Relaxed surfaces of GeI2 (P63/m)

Miller indices refer to the conventional cell with roughly a = 16.4 Å, c = 4.3 Å. A slab's termination, or an adsorbate's site, needn't be the most stable one. Unless it was free, the lattice is the bulk crystal's, which may come from another functional.

A (10-10) slab (6 Ge and 12 I atoms), relaxed in r2SCAN+rVV10 with the first 5 atoms held:
18
Lattice="4.2462 0 0 0 16.3683 0 0 0 27.0178" pbc="T T F"
I 1.062 6.38 11.879
I 1.062 2.245 12.34
I 3.185 11.828 12.941
I 1.062 15.301 14.379
I 3.185 2.736 16.067
I 1.062 12.737 7.142
I 3.185 5.938 7.753
I 3.185 1.794 8.22
Ge 3.185 4.017 9.398
I 3.185 9.363 9.575
Ge 1.062 12.793 9.667
Ge 3.185 11.736 10.419
I 1.062 15.181 10.492
Ge 1.062 4.158 10.693
Ge 1.062 15.78 16.86
Ge 3.185 0.598 17.4
I 1.062 13.621 18.165
I 3.185 1.046 19.881

A (10-10) slab (6 Ge and 12 I atoms), relaxed in r2SCAN+rVV10:
18
Lattice="4.2462 0 0 0 16.3683 0 0 0 27.9187" pbc="T T F"
Ge 3.185 7.657 7.319
I 1.062 5.889 7.999
I 3.185 9.137 9.418
I 1.062 12.474 11.035
I 3.185 6.031 11.744
I 3.185 1.862 12.056
Ge 3.185 4.048 13.31
Ge 1.062 12.774 13.545
I 3.185 9.35 13.707
I 1.062 15.202 14.212
Ge 3.185 11.778 14.374
Ge 1.062 4.136 14.608
I 1.062 6.322 15.863
I 1.062 2.153 16.175
I 3.185 12.078 16.883
I 1.062 15.415 18.501
I 3.185 2.295 19.92
Ge 1.062 0.527 20.599

A (21-30) slab (12 Ge and 24 I atoms), relaxed in r2SCAN+rVV10 with the first 12 atoms held:
36
Lattice="4.2462 0 0 0 43.3065 0 0 0 25.1922" pbc="T T F"
I 1.062 6.878 10.697
I 3.185 36.79 10.906
Ge 3.185 26.669 12.064
I 3.185 29.195 12.068
Ge 3.185 3.991 12.537
I 1.062 19.553 12.498
Ge 1.062 5.289 12.655
I 3.185 33.033 12.694
I 1.062 23.392 13.125
Ge 1.062 25.918 13.128
I 1.062 15.796 14.286
I 3.185 2.402 14.495
Ge 1.062 41.345 6.822
I 1.062 35.004 7.153
Ge 1.062 19.792 7.752
I 1.062 39.098 8.016
I 1.062 43.008 8.757
I 3.185 18.325 8.954
I 1.062 31.245 8.982
I 1.062 21.843 9.294
Ge 1.062 33.737 9.332
I 3.185 25.709 9.725
I 3.185 2.737 10.351
Ge 3.185 34.3 10.508
Ge 1.062 18.287 14.684
I 1.062 6.543 14.841
I 1.062 26.877 15.467
Ge 3.185 18.85 15.86
I 3.185 30.744 15.898
I 3.185 21.342 16.21
I 1.062 34.261 16.239
I 3.185 9.578 16.436
I 3.185 13.488 17.176
Ge 3.185 32.795 17.44
I 3.185 17.583 18.04
Ge 3.185 11.242 18.37

A (12-30) slab (12 Ge and 24 I atoms), relaxed in r2SCAN+rVV10 with the first 12 atoms held:
36
Lattice="4.2462 0 0 0 43.3065 0 0 0 24.8256" pbc="T T F"
I 3.185 31.885 10.845
I 1.062 24.26 11.114
Ge 3.185 29.538 11.779
Ge 1.062 7.26 11.965
I 3.185 10.666 12.305
I 3.185 20.28 12.328
I 1.062 4.8 12.52
I 1.062 38.493 12.498
Ge 3.185 8.206 12.861
Ge 1.062 29.235 13.046
I 3.185 34.513 13.712
I 1.062 26.888 13.981
Ge 1.062 13.41 6.815
I 1.062 23.037 7.142
I 1.062 33.128 7.309
Ge 3.185 35.022 7.279
I 1.062 15.67 7.993
I 3.185 19.064 8.35
I 1.062 11.763 8.757
I 1.062 7.651 9.478
Ge 1.062 22.286 9.552
I 3.185 35.675 9.76
Ge 3.185 21.038 9.921
I 3.185 27.814 9.94
I 1.062 30.959 14.885
Ge 1.062 37.735 14.904
I 1.062 23.098 15.065
I 3.185 7.815 15.348
Ge 3.185 36.487 15.274
I 3.185 3.704 16.069
I 1.062 39.71 16.475
I 3.185 43.103 16.833
Ge 1.062 23.751 17.546
I 3.185 25.645 17.517
I 3.185 35.736 17.684
Ge 3.185 2.057 18.01
